Relaxed surfaces of SrLiIn4 (Cmcm)

Miller indices refer to the conventional cell with roughly a = 4.7 Å, b = 17.4 Å, c = 7.5 Å. A slab's termination, or an adsorbate's site, needn't be the most stable one. Unless it was free, the lattice is the bulk crystal's, which may come from another functional.

A (112) slab (32 In, 8 Li and 8 Sr atoms), relaxed in r2SCAN+rVV10:
48
Lattice="8.9939 0 0 -2.3156 11.6208 0 0 0 25.6992" pbc="T T F"
Li 5.088 2.733 7.483
In 7.07 0.686 7.629
Sr 5.801 8.966 8.139
In 5.278 5.649 8.225
In 7.636 3.413 8.499
Li 2.732 10.431 8.604
In -0.683 6.378 8.728
In 2.448 7.565 8.651
In 0.068 9.429 8.811
In 0.734 0.414 8.914
Sr 1.929 4.032 8.93
In 3.651 1.165 9.325
In 5.219 3.669 10.429
Li 3.858 6.185 10.762
In 3.987 9.018 11.019
Sr 6.928 0.747 11.216
In 6.501 6.729 11.174
In 1.309 10.685 11.343
In -0.61 4.074 11.428
In -1.809 9.814 11.416
In 1.238 1.461 11.718
Sr 0.819 7.324 11.9
Li 3.9 1.847 12.187
In 2.47 4.366 12.303
In 4.208 7.255 13.396
Li 2.778 9.774 13.512
Sr 5.859 4.296 13.799
In 5.441 10.16 13.981
In 8.487 1.807 14.283
In 7.289 7.547 14.271
In 5.369 0.936 14.356
In 0.177 4.892 14.526
Sr -0.25 10.874 14.483
In 2.691 2.603 14.68
Li 2.82 5.436 14.937
In 1.46 7.952 15.27
In 3.027 10.456 16.374
Sr 4.75 7.588 16.77
In 5.944 11.207 16.785
In 6.61 2.192 16.888
In 4.23 4.056 17.048
In 7.362 5.243 16.971
Li 3.947 1.189 17.096
In -0.958 8.207 17.2
In 1.4 5.972 17.475
Sr 0.878 2.655 17.56
In -0.392 10.935 18.071
Li 1.59 8.888 18.216

A (150) slab (32 In, 8 Li and 8 Sr atoms), relaxed in r2SCAN+rVV10:
48
Lattice="7.5565 0 0 0 14.3474 0 0 0 25.5798" pbc="T T F"
Li 5.667 6.082 7.52
In 5.667 0.823 8.255
In 4.221 3.691 8.388
In 7.113 3.691 8.388
Sr 5.667 9.646 8.507
Sr 1.889 1.188 8.714
In 0.45 7.291 8.796
In 3.328 7.291 8.796
In 4.025 12.602 8.824
In 7.309 12.602 8.824
In 1.889 10.142 8.916
Li 1.889 4.846 9.146
Li 5.667 2.516 10.554
Sr 5.667 6.106 11.037
In 4.219 0.195 11.215
In 7.116 0.195 11.215
In 5.667 11.542 11.293
In 0.425 3.625 11.452
In 3.354 3.625 11.452
In 0.17 9.083 11.454
In 3.608 9.083 11.454
In 1.889 6.463 11.616
Sr 1.889 12.128 11.761
Li 1.889 1.256 12.185
Li 5.667 13.26 13.395
Sr 5.667 2.387 13.818
In 5.667 8.053 13.963
In 3.948 5.432 14.126
In 7.386 5.432 14.126
In 4.203 10.891 14.128
In 7.132 10.891 14.128
In 1.889 2.973 14.286
In 0.44 14.321 14.365
In 3.338 14.321 14.365
Sr 1.889 8.41 14.543
Li 1.889 11.999 15.026
Li 5.667 9.669 16.433
In 5.667 4.374 16.664
In 0.247 1.913 16.756
In 3.531 1.913 16.756
In 4.228 7.225 16.783
In 7.106 7.225 16.783
Sr 5.667 13.327 16.866
Sr 1.889 4.87 17.073
In 0.443 10.824 17.192
In 3.335 10.824 17.192
In 1.889 13.693 17.324
Li 1.889 8.434 18.06

A (021) slab (32 In, 8 Li and 8 Sr atoms), relaxed in r2SCAN+rVV10:
48
Lattice="4.5636 0 0 0 23.0464 0 0 0 26.8098" pbc="T T F"
Sr 2.282 6.948 7.853
Sr 0 18.476 8.031
In 0 4.327 8.273
In 0 9.208 8.73
Li 2.282 11.021 8.684
Li 0 22.451 8.744
In 2.282 20.683 8.793
In 2.282 13.579 9.892
In 0 15.817 9.898
In 0 1.924 10.022
In 2.282 4.651 10.243
In 0 11.381 10.717
In 2.282 18.209 10.723
In 2.282 22.888 10.741
In 0 6.89 10.755
In 2.282 9.076 11.026
In 0 20.441 11.043
Li 2.282 2.397 11.898
Li 0 13.894 11.871
In 0 4.013 12.166
In 2.282 15.494 12.201
Sr 0 0.244 13.367
Sr 2.282 6.324 13.443
In 0 9.049 13.447
Sr 2.282 11.813 13.398
Sr 0 17.802 13.412
In 2.282 20.565 13.363
In 2.282 2.555 14.644
In 0 14.121 14.609
Li 0 4.171 14.912
Li 2.282 15.72 14.938
In 2.282 9.174 15.767
In 0 20.538 15.784
In 0 6.726 16.069
In 0 11.406 16.087
In 2.282 18.234 16.093
In 2.282 22.724 16.055
In 0 1.917 16.567
In 2.282 4.644 16.788
In 2.282 13.797 16.911
In 0 16.036 16.917
In 0 8.932 18.017
Li 2.282 7.163 18.066
Li 0 18.593 18.126
In 2.282 20.406 18.08
In 2.282 2.241 18.536
Sr 2.282 11.139 18.778
Sr 0 22.667 18.956

A (010) slab (32 In, 8 Li and 8 Sr atoms), relaxed in r2SCAN+rVV10:
48
Lattice="7.5565 0 0 0 9.1271 0 0 0 32.7993" pbc="T T F"
In 3.97 0 7.911
In 7.365 0 7.911
In 5.667 2.214 9.038
In 5.667 6.913 9.038
Sr 1.889 2.225 9.603
Sr 1.889 6.902 9.603
In 4.211 4.564 10.639
In 7.123 4.564 10.639
In 4.239 0 11.023
In 7.095 0 11.023
Li 5.667 2.377 11.813
Li 5.667 6.751 11.813
Li 1.889 4.564 12.202
Li 1.889 0 12.375
In 0.431 2.28 13.232
In 3.347 2.28 13.232
In 0.431 6.847 13.232
In 3.347 6.847 13.232
Sr 5.667 0 14.338
Sr 5.667 4.564 14.351
In 1.889 0 15.103
In 1.889 4.564 15.064
In 0 2.286 16.4
In 3.778 2.286 16.4
In 0 6.842 16.4
In 3.778 6.842 16.4
In 5.667 0 17.696
In 5.667 4.564 17.735
Sr 1.889 4.564 18.449
Sr 1.889 0 18.461
In 4.21 2.28 19.567
In 7.125 2.28 19.567
In 4.21 6.847 19.567
In 7.125 6.847 19.567
Li 5.667 0 20.424
Li 5.667 4.564 20.597
Li 1.889 2.377 20.986
Li 1.889 6.751 20.986
In 0.461 0 21.776
In 3.317 0 21.776
In 0.433 4.564 22.16
In 3.345 4.564 22.16
Sr 5.667 2.225 23.197
Sr 5.667 6.902 23.197
In 1.889 2.214 23.762
In 1.889 6.913 23.762
In 0.192 0 24.888
In 3.587 0 24.888

A (171) slab (40 In, 10 Li and 10 Sr atoms), relaxed in r2SCAN+rVV10 with the first 20 atoms held:
60
Lattice="8.8276 0 0 -0.5704 16.2056 0 0 0 25.5001" pbc="T T F"
Sr 7.82 12.895 11.16
In 7.953 0.274 11.334
Sr 7.515 3.857 11.509
In 1.922 1.787 11.894
In -0.208 9.652 11.927
In 1.847 5.084 12.025
Li 4.281 6.561 12.12
In 1.789 14.831 12.383
Li -0.133 6.895 12.645
In 2.301 8.373 12.741
In 4.356 3.805 12.838
In 2.226 11.67 12.872
Sr 5.461 9.6 13.257
In 5.023 13.183 13.431
Sr 5.156 0.561 13.606
In 6.261 6.356 14.024
In 7.82 14.697 13.991
In 8.315 1.788 14.122
Li 1.922 3.266 14.217
In 8.257 11.535 14.48
In 5 0.36 7.747
Li 0.164 12.993 7.785
In 6.766 8.168 7.898
Li 4.157 13.655 7.976
In 6.282 11.807 8.079
In 6.79 5.211 8.413
In 6.855 14.924 8.469
In 7.455 1.963 8.699
In -0.046 10.305 8.801
Sr 1.829 0.034 9.003
In 1.558 3.447 9.295
Sr 1.017 7.019 9.286
In 4.105 5.084 9.695
In 4.207 8.152 9.655
In 2.087 13.083 9.887
Li 6.359 9.837 10.142
In 4.613 2.052 10.239
Li 2.343 10.186 10.272
In 4.618 11.882 10.643
In 4.63 15.002 10.634
In 6.703 7.184 10.942
Li 6.361 3.612 14.667
In -0.051 5.138 14.784
In 1.992 0.453 14.948
In -0.081 8.354 14.912
Sr 3.086 6.414 15.542
In 2.638 10.026 15.467
Sr 2.24 13.446 15.737
In 4.023 3.123 16.209
In 5.529 11.43 16.162
In 5.476 14.704 16.189
In 6.093 8.214 16.499
Li 8.036 16.023 16.625
In 6.544 1.688 16.825
Li 3.959 0.396 17.022
In 6.266 5.09 17.044
In 7.873 13.232 17.064
Sr 0.706 3.226 17.412
In -0.077 6.646 17.57
Sr -0.06 10.105 17.71

A (041) slab (24 In, 6 Li and 6 Sr atoms), relaxed in r2SCAN+rVV10 with the first 12 atoms held:
36
Lattice="4.5636 0 0 -2.2818 17.438 0 0 0 25.8482" pbc="T T F"
Sr 0 5.945 11.47
In 0 12.952 11.507
Li 0 10.201 11.649
In 2.282 8.495 11.676
In 2.282 3.274 12.322
Li 2.282 13.786 12.995
In 0 15.492 12.969
In 2.282 11.035 13.138
Sr 0 0.604 13.175
In 0 8.827 14.036
In 2.282 6.549 14.207
In 0 4.271 14.378
Li 0 3.334 7.303
Sr 2.282 16.691 7.701
In 2.282 1.681 8.013
In 0 6.044 8.002
In 0 14.284 8.726
Li 2.282 7.298 9.017
In 2.282 4.417 9.119
In -0.001 8.796 9.328
Sr 2.282 11.529 9.312
In 0 2.299 10.128
In 0 17.251 10.433
In 2.282 15.099 10.608
Sr 0 12.553 15.067
In 2.282 15.16 15.344
In 2.283 2.145 15.364
Li 0 16.803 15.502
In 2.282 9.931 16.092
In 2.282 4.818 16.642
Sr 0 7.35 17.035
In 0 0.113 17.2
Li 0.001 3 17.177
In 2.282 13.012 17.722
In -0.001 15.094 17.767
In 0.001 10.859 18.165

A (152) slab (40 In, 10 Li and 10 Sr atoms), relaxed in r2SCAN+rVV10:
60
Lattice="11.7469 0 0 3.088 11.4398 0 0 0 26.1374" pbc="T T F"
Li 6.771 3.501 7.783
Sr 3.877 5.945 7.844
In 12.149 1.608 8.124
In 6.28 8.532 8.23
Li 6.888 11.249 8.315
In 6.528 0.765 8.636
In 9.373 0.776 8.643
In 4.195 2.697 8.685
In 12.575 7.154 8.85
In 7.601 6.002 9.007
In 12.783 4.196 9.322
Sr 9.578 8.838 9.39
Sr 3.079 9.786 9.724
In 8.433 3.193 10.075
In 2.233 1.168 10.338
In 10.325 5.533 10.607
Li 5.433 7.216 10.552
In 5.709 4.422 10.786
In 2.892 6.522 11.073
In 6.654 9.696 11.107
Li 3.127 3.689 11.174
In 11.601 10.981 11.268
Sr 5.393 1.123 11.832
In 11.896 7.963 11.778
In 7.667 6.631 12.047
Sr 10.943 2.106 12.053
Li 4.696 11.166 12.513
In 12.792 4.949 12.662
In 4.663 8.386 12.99
In 7.735 3.579 13.069
In 9.279 9.299 13.069
In 13.894 10.212 13.147
In 2.678 2.209 13.475
Li 2.114 7.431 13.624
In 7.803 0.526 14.09
Sr 4.526 5.051 14.084
Sr 10.076 6.035 14.306
In 6.661 10.635 14.359
In 6.956 7.616 14.87
Li 12.342 3.468 14.963
In 11.903 8.902 15.03
In 0.83 0.636 15.064
In 9.76 2.735 15.352
In 5.144 1.625 15.53
Li 13.124 11.381 15.586
In 13.236 5.99 15.799
In 7.036 3.964 16.063
Sr 3.731 8.811 16.413
Sr 8.979 9.759 16.747
In 2.686 2.962 16.815
In 7.868 1.156 17.131
In 2.894 0.003 17.287
In 11.274 4.46 17.453
In 6.096 6.382 17.495
In 8.941 6.392 17.502
Li 11.669 7.348 17.822
In 12.277 10.065 17.907
In 3.32 5.549 18.014
Sr 11.592 1.213 18.293
Li 8.698 3.656 18.354

A (151) slab (32 In, 8 Li and 8 Sr atoms), relaxed in r2SCAN+rVV10 with the first 21 atoms held:
48
Lattice="8.8276 0 0 -2.9296 13.079 0 0 0 25.4128" pbc="T T F"
Sr 6.336 6.482 11.195
In 3.976 1.333 11.288
Li 3.101 9.25 11.365
In 0.667 7.776 11.508
In 6.773 2.917 11.598
In 1.122 11.137 11.687
Li -1.312 9.663 11.83
In 0.742 4.501 11.908
Sr 4.281 12.431 12
In 3.176 6.644 12.516
In 1.18 1.458 12.897
In 5.081 9.352 13.278
Sr 3.976 3.565 13.794
In -1.312 11.495 13.886
Li 0.742 6.333 13.964
In 7.136 4.859 14.107
In 4.414 0 14.196
In -1.238 8.22 14.285
Li 5.156 6.746 14.428
In 7.211 1.584 14.506
Sr 1.922 9.514 14.598
In 5.605 7.139 7.905
In 3.846 2.433 8.057
Li 5.373 12.124 8.51
Sr -0.218 9.202 8.559
In 6.282 4.192 8.708
Li 0.846 12.754 8.831
In 2.817 10.747 8.982
In 6.308 1.064 9.106
In 0.381 5.718 9.101
In 2.909 7.493 9.151
Sr 0.733 2.293 9.368
In 5.438 9.612 9.852
In 3.46 4.551 10.193
In -1.386 12.276 10.568
In 0.814 3.695 15.172
In 4.764 11.486 15.617
In 2.831 6.438 15.971
Sr 1.614 0.626 16.43
In 5.137 8.559 16.529
In 4.866 1.951 16.683
In -1.06 10.236 16.651
In 5.39 5.144 16.801
Li 7.452 3.259 16.94
In 1.873 11.949 16.982
Li 2.787 3.912 17.246
Sr -0.432 6.754 17.161
In 7.305 0.52 17.724

A (110) slab (24 In, 6 Li and 6 Sr atoms), relaxed in r2SCAN+rVV10:
36
Lattice="7.5565 0 0 0 8.9939 0 0 0 27.9908" pbc="T T F"
Sr 1.889 3.159 7.993
In 5.667 2.035 8.086
Li 5.667 4.95 8.093
In 0.451 6.436 8.722
In 3.327 6.436 8.722
In 0.234 0.416 9.483
In 3.544 0.416 9.483
In 4.221 3.776 10.417
In 7.113 3.776 10.417
Li 1.889 5.032 10.818
Sr 5.667 7.032 11.196
In 1.889 7.669 11.432
In 5.667 1.321 11.829
Sr 1.889 1.972 12.31
Li 5.667 3.908 12.868
In 0.415 5.349 13.181
In 3.364 5.349 13.181
In 0 8.415 13.995
In 3.778 8.415 13.995
In 4.193 2.487 14.81
In 7.142 2.487 14.81
Li 1.889 3.928 15.123
Sr 5.667 5.864 15.681
In 1.889 6.515 16.162
In 5.667 0.167 16.559
Sr 1.889 0.804 16.794
Li 5.667 2.804 17.173
In 0.443 4.06 17.573
In 3.335 4.06 17.573
In 4.012 7.42 18.508
In 7.323 7.42 18.508
In 4.229 1.401 19.269
In 7.106 1.401 19.269
Li 1.889 2.886 19.897
In 1.889 5.801 19.905
Sr 5.667 4.677 19.997

A (111) slab (48 In, 12 Li and 12 Sr atoms), relaxed in r2SCAN+rVV10 with the first 30 atoms held:
72
Lattice="8.9939 0 0 -2.3156 17.5027 0 0 0 26.8347" pbc="T T F"
Li 3.907 2.148 11.443
Li 2.749 10.899 11.443
In -0.579 4.376 11.512
In -1.737 13.127 11.512
Li 3.929 6.603 11.58
Li 2.772 15.355 11.58
In 6.593 6.956 12.183
In 5.435 15.707 12.183
In 2.482 4.415 12.419
In 1.325 13.166 12.419
In 5.354 0.342 12.938
Sr 0.846 7.385 12.918
In 4.196 9.094 12.938
Sr -0.312 16.137 12.918
In 8.415 1.113 13.417
In 7.257 9.865 13.417
In 2.482 1.884 13.897
Sr 5.833 3.593 13.917
In 1.325 10.635 13.897
Sr 4.675 12.344 13.917
In 4.196 6.563 14.416
In 3.038 15.314 14.416
In 0.085 4.022 14.652
In -1.073 12.774 14.652
Li 2.749 4.375 15.255
In 7.257 6.602 15.323
Li 1.591 13.126 15.255
In 6.099 15.354 15.323
Li 3.929 0.079 15.391
Li 2.772 8.83 15.391
Li 5.274 4.226 7.483
Li 3.992 13.001 7.514
In 0.7 1.957 8.083
In 3.625 2.211 8.564
In 7.822 4.63 8.574
In 6.507 13.545 8.567
In 2.37 11.004 8.657
In 5.429 6.878 8.941
Sr 2.092 5.196 9.116
Sr 0.784 13.925 9.111
In 4.147 15.632 9.052
In -1.847 16.436 9.497
In -0.627 7.503 9.7
Sr 5.809 10.133 9.941
In 1.353 17.191 9.933
Sr 6.892 1.347 9.99
In 2.604 8.453 9.978
In 5.34 4.363 10.489
In 4.133 13.083 10.526
In 0.088 10.541 10.732
In 1.234 1.78 11.013
In 6.602 0.447 15.822
In 5.433 9.188 16.102
In 1.388 6.646 16.309
In 0.18 15.366 16.346
Sr 0.944 0.88 16.845
In 4.168 2.538 16.902
Sr -0.289 9.596 16.894
In 2.916 11.277 16.856
In 6.147 12.226 17.135
In 7.368 3.293 17.338
Sr 4.736 5.804 17.724
Sr 3.428 14.533 17.719
In 1.374 4.097 17.783
In 0.092 12.851 17.893
In 3.151 8.726 18.177
In 4.211 0.015 18.27
In 8.008 6.184 18.268
In 6.692 15.099 18.261
In 7.136 0.269 18.752
Li 1.529 6.729 19.32
Li 0.246 15.503 19.351

A (171) slab (40 In, 10 Li and 10 Sr atoms), relaxed in r2SCAN+rVV10 with the first 23 atoms held:
60
Lattice="8.8276 0 0 -0.5704 16.2056 0 0 0 25.7109" pbc="T T F"
Li 3.976 0.304 11.108
In 6.41 1.782 11.203
In 6.336 5.078 11.334
In 7.895 13.419 11.301
Sr 0.742 3.008 11.72
In 0.305 6.592 11.894
Sr -0.133 10.175 12.069
In 3.101 8.105 12.454
In 0.972 15.97 12.487
In 3.027 11.402 12.585
Li 5.461 12.88 12.68
In 3.539 4.944 12.943
Li 1.047 13.214 13.205
In 3.481 14.691 13.301
In 3.976 1.782 13.431
In 5.535 10.123 13.398
Sr 6.64 15.918 13.817
In 6.773 3.296 13.991
Sr 6.336 6.88 14.166
In 0.742 4.81 14.551
In 7.44 12.674 14.584
In 0.667 8.106 14.682
Li 3.101 9.584 14.777
In 5.271 13.151 7.842
Sr 5.175 0.349 7.91
Li 1.912 3.207 8.276
In 6.237 6.695 8.312
In 7.846 14.658 8.313
In 8.156 1.903 8.515
Li 6.103 3.834 8.649
In 7.949 11.504 8.834
In 1.869 0.479 9.125
In -0.164 5.11 9.135
In -0.146 8.328 9.23
Sr 3.089 6.333 9.581
Sr 2.212 13.383 9.778
In 2.741 9.745 9.88
In 3.914 3.109 10.33
In 5.339 11.381 10.292
In 5.386 14.681 10.6
Li 7.797 16.172 10.661
In 5.835 8.339 10.823
In 1.253 1.534 15.054
Li 7.574 9.954 15.261
In 3.182 6.79 15.527
In 1.145 11.54 15.484
In 1.2 14.674 15.652
In 4.337 0.112 16.023
Sr 4.338 12.701 16.025
Sr 3.987 3.548 16.296
In 7.22 1.552 16.659
In 7.243 4.772 16.741
In 5.245 9.429 16.802
In 7.355 14.6 17.039
Li 0.99 6.008 17.212
In 7.754 7.924 17.355
In 0.842 3.156 17.573
Li 5.148 6.686 17.59
In 7.559 11.538 17.572
Sr 1.915 9.399 17.907

A (151) slab (64 In, 16 Li and 16 Sr atoms), relaxed in r2SCAN+rVV10 with the first 42 atoms held:
96
Lattice="13.4031 0 0 3.859 17.2283 0 0 0 25.7936" pbc="T T F"
Sr 6.87 1.015 11.195
Sr 8.8 9.629 11.195
In 2.361 4.443 11.288
In 4.291 13.057 11.288
Li 10.277 3.566 11.365
Li 12.207 12.18 11.365
In 9.371 6.263 11.508
In 11.301 14.878 11.508
In 3.295 1.367 11.598
In 5.225 9.981 11.598
In 12.552 5.085 11.687
In 14.482 13.7 11.687
Li 11.646 7.783 11.83
Li 13.576 16.397 11.83
In 6.159 6.906 11.908
In 8.089 15.52 11.908
Sr 13.124 1.72 12
Sr 15.053 10.334 12
In 7.719 4.063 12.516
In 9.648 12.677 12.516
In 3.095 7.144 12.897
In 5.024 15.758 12.897
In 9.945 1.612 13.278
In 11.874 10.226 13.278
Sr 4.539 3.955 13.794
Sr 6.469 12.569 13.794
In 13.433 7.382 13.886
In 15.363 15.997 13.886
Li 7.947 6.506 13.964
Li 9.876 15.12 13.964
In 5.111 0.589 14.107
In 7.04 9.203 14.107
In 0.965 4.307 14.196
In 2.894 12.921 14.196
In 10.222 8.025 14.285
In 12.151 16.639 14.285
Li 7.386 2.108 14.428
Li 9.315 10.722 14.428
In 1.899 1.232 14.506
In 3.829 9.846 14.506
Sr 10.793 4.659 14.598
Sr 12.723 13.274 14.598
In 7.645 1.552 7.888
In 3.481 4.32 8.08
In 5.329 12.948 8.058
Li 12.583 0.704 8.523
Li 14.459 9.27 8.55
Sr 10.995 6.787 8.621
Sr 12.867 15.375 8.569
In 4.636 1.533 8.698
Li 14.204 5.004 8.844
In 6.43 10.175 8.826
Li 16.095 13.666 8.859
In 11.832 3.497 8.981
In 13.79 12.08 8.998
In 1.583 2.219 9.106
In 8.613 4.1 9.136
In 7.446 6.948 9.141
In 3.422 10.872 9.105
In 9.366 15.54 9.113
In 10.449 12.596 9.26
Sr 4.003 7.406 9.366
Sr 5.943 16.011 9.365
In 11.998 9.856 9.83
In 10.115 1.199 9.858
In 5.625 4.238 10.213
In 7.493 12.834 10.176
In 14.238 7.266 10.607
In 16.149 15.911 10.605
In 5.373 6.991 15.189
In 7.284 15.637 15.186
In 12.039 1.437 15.581
In 14.03 10.069 15.617
In 7.548 4.475 15.936
In 9.524 13.047 15.964
Sr 2.176 6.892 16.429
Sr 4.116 15.497 16.427
In 11.073 10.306 16.534
In 9.05 1.574 16.657
In 2.677 3.456 16.687
In 12.156 7.363 16.681
In 4.698 12.031 16.689
In 14.076 15.955 16.653
In 5.831 2.178 16.813
In 7.733 10.822 16.796
Li 5.427 9.237 16.935
Li 3.459 0.67 16.95
In 15.093 12.728 16.967
In 13.027 4.141 17.096
Sr 8.656 7.528 17.225
Li 7.063 13.632 17.244
Sr 10.527 16.116 17.173
Li 5.081 4.97 17.27
In 0.779 1.355 17.714
In 2.79 9.955 17.736
In 10.018 4.122 17.906
